Relaxed structures: P4/nmm SnO(001) on F-43m AlP(100)

2 cells of SnO(001) on 2 of AlP(100), with [1-10] along [001]; the film is strained by +1.7% and +1.7% in the plane and −0.4% along its normal. The learned potential PET-MAD placed the film on the substrate, for up to three pairs of terminations. DFT then relaxed up to 6 Å on each side of the interface, with the rest of the substrate held and the rest of the film rigid, and the same atoms of each slab alone.

The interface (14 Al, 20 O, 14 P and 20 Sn atoms), relaxed in r2SCAN+rVV10:
68
Lattice="3.8633 3.8633 0 -3.8633 3.8633 0 0 0 53.76" pbc="T T F"
P -1.929 3.616 6.618
P 1.932 4.116 6.619
Al -1.928 5.798 6.646
Al -3.862 3.863 8.026
Al 0 3.86 8.029
P 0.017 1.929 9.419
P -0.017 5.794 9.417
Al -1.929 5.796 10.794
Al 1.932 5.794 10.769
P -1.932 3.863 12.146
P 1.932 3.863 12.146
Al 0 0 13.512
Al 0 3.863 13.512
P 0 1.932 14.878
P 0 5.795 14.878
Al -1.932 1.932 16.244
Al 1.932 1.932 16.244
P -1.932 3.863 17.609
P 1.932 3.863 17.609
Al 0 0 18.992
Al 0 3.863 18.97
P 0 5.777 20.349
P 0 1.949 20.35
Al 1.932 1.931 21.732
Al 1.931 5.794 21.732
P -2.195 3.862 23.129
P 2.195 3.862 23.13
Al 0 3.868 23.585
Sn -0.001 1.88 25.598
Sn -0.001 5.823 25.61
O 0.002 7.717 26.616
O -1.937 5.785 26.715
O 1.934 5.787 26.715
O 0.001 3.866 26.869
Sn -1.907 3.854 27.852
Sn 1.909 3.854 27.85
Sn 0 1.925 30.318
Sn 0 5.788 30.318
O 0 3.855 31.45
O -1.932 5.789 31.451
O 1.931 5.789 31.451
O 0 7.718 31.45
Sn -1.932 3.857 32.582
Sn 1.931 3.857 32.582
Sn 0 1.925 35.07
Sn 0 5.788 35.07
O 0 3.855 36.202
O -1.932 5.789 36.203
O 1.931 5.789 36.203
O 0 7.718 36.202
Sn -1.932 3.857 37.334
Sn 1.931 3.857 37.334
Sn 0 1.925 39.822
Sn 0 5.788 39.822
O 0 3.855 40.954
O -1.932 5.789 40.954
O 1.931 5.789 40.954
O 0 7.718 40.954
Sn -1.932 3.857 42.086
Sn 1.931 3.857 42.086
Sn -0.004 1.929 44.719
Sn -0.004 5.792 44.719
O 1.926 1.929 45.855
O -0.006 3.86 45.854
O 3.858 3.86 45.854
O 1.926 5.792 45.855
Sn -1.936 3.86 46.992
Sn 1.928 3.86 46.992

The strained slab of P4/nmm SnO(001) alone (20 O and 20 Sn atoms), relaxed in r2SCAN+rVV10:
40
Lattice="3.8633 3.8633 0 -3.8633 3.8633 0 0 0 35.84" pbc="T T F"
Sn -0.002 1.921 7.206
Sn -0.001 5.783 7.206
O -0.001 3.852 8.343
O -1.934 5.784 8.342
O 1.93 5.784 8.343
O 0 7.715 8.342
Sn -1.933 3.852 9.476
Sn 1.931 3.852 9.475
Sn 0.002 1.92 12.036
Sn 0.002 5.783 12.036
O 0.002 3.85 13.168
O -1.93 5.784 13.168
O 1.933 5.784 13.168
O 0.002 7.713 13.168
Sn -1.93 3.852 14.299
Sn 1.933 3.852 14.299
Sn 0.002 1.92 16.788
Sn 0.002 5.783 16.788
O 0.002 3.85 17.919
O -1.93 5.784 17.92
O 1.933 5.784 17.92
O 0.002 7.713 17.919
Sn -1.93 3.852 19.051
Sn 1.933 3.852 19.051
Sn 0.002 1.92 21.539
Sn 0.002 5.783 21.539
O 0.002 3.85 22.671
O -1.93 5.784 22.672
O 1.933 5.784 22.672
O 0.002 7.713 22.671
Sn -1.93 3.852 23.803
Sn 1.933 3.852 23.803
Sn -0.002 1.924 26.437
Sn -0.002 5.787 26.437
O -0.004 3.855 27.571
O -1.935 5.787 27.572
O 1.928 5.787 27.572
O -0.004 7.718 27.571
Sn -1.934 3.855 28.709
Sn 1.93 3.855 28.709

The interface (14 Al, 20 O, 14 P and 20 Sn atoms), relaxed in r2SCAN+rVV10:
68
Lattice="3.8633 3.8633 0 -3.8633 3.8633 0 0 0 56" pbc="T T F"
P -1.93 3.85 6.771
Al -3.37 3.862 8.462
Al -0.495 3.865 8.466
P 0.002 1.931 9.735
P -0.004 5.797 9.737
Al 1.932 1.963 11.118
Al 1.933 5.763 11.113
P -1.931 3.861 12.454
P 1.931 3.864 12.493
Al 0 0 13.835
Al 0 3.863 13.835
P 0 1.932 15.2
P 0 5.795 15.2
Al -1.932 1.932 16.566
Al 1.932 1.932 16.566
P -1.932 3.863 17.932
P 1.932 3.863 17.932
Al 0 0 19.298
Al 0 3.863 19.298
P -0.004 1.945 20.674
P 0.001 5.783 20.667
Al -1.94 1.95 22.042
Al -1.926 5.794 22.033
P -2.08 3.886 23.437
P 2.058 3.875 23.413
Al -0.002 3.456 24.34
Al 3.808 3.877 25.15
P 0.004 2.12 26.144
Sn -2.133 3.152 27.276
Sn 2.242 2.933 27.412
O -1.092 4.827 27.996
O 2.025 5.506 28.701
O 0.095 7.324 28.695
O 0.903 2.965 28.995
Sn 0.235 4.917 29.679
Sn -0.096 1.31 29.889
Sn -1.852 3.212 32.438
Sn 2.012 3.212 32.438
O 0.08 3.213 33.571
O -1.852 5.142 33.57
O 2.011 5.142 33.57
O 0.08 7.076 33.571
Sn 0.079 1.281 34.702
Sn 0.079 5.144 34.702
Sn -1.852 3.212 37.19
Sn 2.012 3.212 37.19
O 0.08 3.213 38.323
O -1.852 5.142 38.322
O 2.011 5.142 38.322
O 0.08 7.076 38.323
Sn 0.079 1.281 39.454
Sn 0.079 5.144 39.454
Sn -1.852 3.212 41.942
Sn 2.012 3.212 41.942
O 0.08 3.213 43.075
O -1.852 5.142 43.074
O 2.011 5.142 43.074
O 0.08 7.076 43.075
Sn 0.079 1.281 44.206
Sn 0.079 5.144 44.206
Sn -1.856 3.216 46.84
Sn 2.008 3.216 46.84
O 0.074 3.216 47.975
O -1.857 5.147 47.974
O 2.006 5.147 47.974
O 0.074 7.08 47.975
Sn 0.076 1.284 49.112
Sn 0.076 5.147 49.112
